Relaxed point defects in MgIn2SnAs4 (I-42m)

Each is one defect in a periodic cell, named by the atoms that it adds and removes. Nearby atoms may have rearranged, and its site needn't be the most stable one. Unless it was free, the lattice is the bulk crystal's, which may come from another functional.

One interstitial Zn atom (As24In12Mg6Sn6Zn, charge +2), relaxed in HSE06:
49
Lattice="3.0373 -9.112 -6.0099 3.0373 9.112 -6.0099 9.112 -3.0373 6.0099" pbc="T T T"
In 6.081 -3.028 -9.024
In 9.106 -0.02 -9.028
As 4.599 -4.539 -7.465
As 7.575 -1.506 -7.496
As 4.554 1.536 -7.491
Mg 3.046 -9.078 -5.998
Sn 6.085 -6.072 -5.986
Mg 3.048 -3.073 -5.992
Mg 9.089 -3.003 -6.032
Sn 6.064 0.01 -6.035
Sn 12.153 -0.012 -6.009
Mg 3.086 3.046 -6.01
Mg 9.107 3.009 -6.036
As 4.539 -1.493 -4.551
As 10.647 -1.547 -4.552
As 7.56 1.535 -4.556
As 4.574 -7.592 -4.525
As 7.616 -4.534 -4.535
As 13.697 -4.509 -4.511
As 4.55 4.58 -4.54
In 6.006 -3.061 -3.055
In 9.109 -0.003 -3.141
In 3.066 -6.087 -2.996
In 9.04 -6.077 -2.968
In 12.159 -3.019 -2.996
In 6.074 3.065 -3.032
In 3.093 -0.013 -2.95
As 10.61 -10.655 -1.469
As 7.585 -7.631 -1.473
As 10.687 -4.625 -1.513
As 4.562 -4.549 -1.461
As 7.662 -1.559 -1.458
As 1.503 -1.5 -1.462
As 10.562 1.539 -1.458
As 4.571 1.564 -1.485
As 7.557 4.612 -1.509
Sn 9.119 -3.22 -0.001
Sn 3.041 -3.026 -0.005
Mg 6.024 -0.004 -0.024
Zn 9.113 -0.006 0.001
Sn 9.104 3.197 -0.007
As 7.65 1.532 1.45
As 10.651 -7.632 1.479
As 7.556 -4.632 1.514
As 4.558 -1.514 1.466
As 10.57 -1.546 1.453
In 9.197 -6.08 2.972
In 6.07 -3.025 2.976
In 9.118 0.002 3.135

One interstitial Zn atom (As24In12Mg6Sn6Zn, charge +1, atomic moments summing to 0.6 μB), relaxed in HSE06:
49
Lattice="3.0373 -9.112 -6.0099 3.0373 9.112 -6.0099 9.112 -3.0373 6.0099" pbc="T T T"
In 6.185 -3.067 -9.024
In 9.115 -0.009 -8.991
As 4.56 -4.547 -7.489
As 7.597 -1.518 -7.462
As 4.572 1.548 -7.478
Mg 3.064 -9.104 -5.999
Sn 6.108 -6.134 -5.987
Mg 9.102 -3.062 -6.007
Mg 3.041 -3.036 -5.979
Sn 6.056 -0.007 -6.012
As 10.6 -1.503 -4.565
As 7.591 1.523 -4.573
As 4.579 4.529 -4.571
As 4.556 -7.612 -4.494
As 13.632 -4.59 -4.539
As 7.572 -4.533 -4.528
As 4.55 -1.517 -4.531
In 3.062 -6.056 -2.997
Zn 12.167 -6.061 -2.954
In 9.024 -6.04 -2.993
In 6.071 -3.003 -2.99
In 12.134 -2.922 -3.011
In 3.05 -0.011 -2.988
In 9.081 0.008 -3.039
In 6.072 3.002 -3.034
As 7.592 -7.595 -1.455
As 4.574 -4.539 -1.474
As 10.65 -4.545 -1.482
As 1.524 -1.516 -1.456
As 7.571 -1.46 -1.466
As 4.596 1.49 -1.471
As 10.656 1.493 -1.539
As 7.554 4.564 -1.516
As 10.61 -10.656 -1.441
Sn 9.114 3.026 -0.151
Sn 9.12 -9.096 0.011
Mg 6.08 -6.054 -0.001
Sn 3.061 -3.03 -0.004
Sn 9.06 -2.998 0.013
Mg 6.062 0 0.035
Mg 12.127 -0.001 -0.006
As 10.644 -7.592 1.484
As 7.588 -4.555 1.496
As 4.554 -1.511 1.499
As 10.65 -1.533 1.477
As 7.639 1.558 1.496
In 9.141 -6.055 2.994
In 6.069 -3.038 3
In 9.133 -0.105 3.033

One interstitial Zn atom (As24In12Mg6Sn6Zn), relaxed in HSE06:
49
Lattice="3.0373 -9.112 -6.0099 3.0373 9.112 -6.0099 9.112 -3.0373 6.0099" pbc="T T T"
In 6.155 -3.04 -9.037
In 9.108 -0.016 -8.96
As 4.555 -4.524 -7.486
As 4.575 1.554 -7.474
As 7.602 -1.541 -7.44
Sn 6.121 -6.16 -6.038
Mg 9.083 -3.087 -5.951
Mg 3.043 -3.046 -6.003
Sn 6.061 -0.008 -6.015
Sn 12.151 0.012 -5.978
As 13.685 -4.542 -4.605
As 4.547 -1.526 -4.556
As 7.605 1.535 -4.591
As 4.573 4.527 -4.555
As 4.578 -7.635 -4.49
As 7.571 -4.583 -4.498
As 10.6 -1.512 -4.533
In 3.078 -6.071 -3.008
In 9.07 -6.049 -2.978
In 6.079 -2.999 -3.01
In 12.173 -2.955 -3.02
In 3.049 -0.001 -3.031
In 9.068 0.019 -3.027
In 6.08 2.989 -3.028
In 9.096 6.069 -2.969
Zn 12.183 -6.045 -2.935
As 10.688 -4.553 -1.47
As 4.579 -4.535 -1.481
As 1.549 -1.519 -1.478
As 7.512 -1.413 -1.473
As 4.628 1.435 -1.494
As 10.659 1.496 -1.531
As 7.534 4.561 -1.487
As 10.61 -10.626 -1.446
As 7.603 -7.593 -1.443
Sn 9.117 3.03 -0.13
Mg 6.098 -6.032 0.002
Sn 3.058 -3.039 -0.002
Sn 9.025 -2.992 -0.043
Mg 0.059 0.032 -0.039
Mg 12.112 -0.016 0.02
Mg 6.032 -0.012 0.057
As 10.646 -7.59 1.493
As 7.571 -4.529 1.519
As 4.54 -1.527 1.525
As 10.597 -1.528 1.48
As 7.604 1.543 1.457
In 9.129 -6.045 2.991
In 9.115 -0.048 3.02

One interstitial Zn atom (As24In12Mg6Sn6Zn, charge -2), relaxed in HSE06:
49
Lattice="3.0373 -9.112 -6.0099 3.0373 9.112 -6.0099 9.112 -3.0373 6.0099" pbc="T T T"
Mg 6.098 -0.049 -11.967
In 6.216 -2.979 -8.963
In 9.12 -0.041 -8.94
As 4.553 -4.512 -7.512
As 4.571 1.656 -7.4
As 7.71 -1.577 -7.347
Sn 6.077 -0.002 -6.065
Sn 6.103 -6.153 -6.033
Mg 3.099 -3.025 -6.05
Sn 12.154 -0.031 -5.975
Mg 9.101 -3.166 -5.894
Mg 9.084 3.087 -5.942
As 10.647 -1.595 -4.556
As 4.559 -1.506 -4.558
As 7.559 1.524 -4.566
As 4.479 4.588 -4.623
As 4.569 -7.656 -4.463
As 13.692 -4.56 -4.475
As 7.565 -4.62 -4.422
In 9.131 -0.007 -3.099
In 5.992 3.056 -3.1
In 3.071 -6.055 -3.006
Zn 12.198 -6.053 -3.04
In 6.099 -2.958 -2.99
In 12.259 -2.907 -2.963
In 3.053 0.01 -3.021
In 9.009 6.082 -3.013
In 9.052 -6.121 -2.892
As 10.78 1.379 -1.67
As 7.368 4.662 -1.614
As 10.741 -4.574 -1.495
As 4.585 -4.511 -1.48
As 1.515 -1.516 -1.51
As 7.544 -1.36 -1.478
As 4.643 1.456 -1.507
As 10.576 -10.738 -1.4
As 7.544 -7.609 -1.352
Sn 9.112 3.036 -0.272
Sn 9.051 -3.004 -0.077
Sn 3.033 -3.015 -0.021
Mg 12.04 0.001 0.03
Mg 6.103 0.079 0.054
As 10.712 -7.593 1.4
As 4.548 -1.453 1.438
As 7.574 -4.51 1.52
As 10.566 -1.522 1.518
As 7.606 1.535 1.574
In 9.158 -6.1 2.919
In 9.044 -0.094 3.099

One interstitial Zn atom (As24In12Mg6Sn6Zn, charge -1, atomic moments summing to 0.6 μB), relaxed in HSE06:
49
Lattice="3.0373 -9.112 -6.0099 3.0373 9.112 -6.0099 9.112 -3.0373 6.0099" pbc="T T T"
In 6.179 -3.013 -9.013
In 9.109 -0.023 -8.949
As 4.558 -4.521 -7.499
As 7.639 -1.549 -7.403
As 4.579 1.596 -7.448
Sn 6.126 -6.156 -6.043
Mg 3.065 -3.037 -6.032
Sn 6.065 -0.003 -6.029
Sn 12.154 -0.003 -5.979
Mg 9.091 -3.106 -5.94
As 4.546 -1.519 -4.558
As 7.59 1.53 -4.578
As 4.536 4.549 -4.585
As 4.582 -7.638 -4.485
As 7.576 -4.59 -4.472
As 13.677 -4.556 -4.549
As 10.621 -1.544 -4.548
In 9.096 0.002 -3.056
In 6.045 3.016 -3.058
In 3.081 -6.064 -3.012
Zn 12.19 -6.046 -2.967
In 6.086 -2.984 -3.005
In 12.208 -2.933 -2.999
In 3.046 0 -3.024
In 9.056 6.073 -2.983
In 9.058 -6.079 -2.943
As 10.716 1.439 -1.598
As 10.705 -4.556 -1.48
As 4.583 -4.524 -1.48
As 1.529 -1.52 -1.489
As 7.514 -1.385 -1.476
As 4.643 1.433 -1.501
As 7.463 4.599 -1.542
As 10.597 -10.679 -1.419
As 7.574 -7.596 -1.4
Sn 9.112 3.02 -0.195
Sn 9.032 -2.988 -0.059
Mg 6.076 -6.027 0.034
Sn 3.047 -3.029 -0.01
Mg 0.042 -0.006 0.015
Mg 12.091 -0.012 0.018
Mg 6.062 0.028 0.075
As 10.679 -7.59 1.449
As 7.573 -4.517 1.52
As 4.539 -1.498 1.493
As 10.588 -1.522 1.496
As 7.606 1.54 1.52
In 9.141 -6.072 2.956
In 9.084 -0.072 3.058
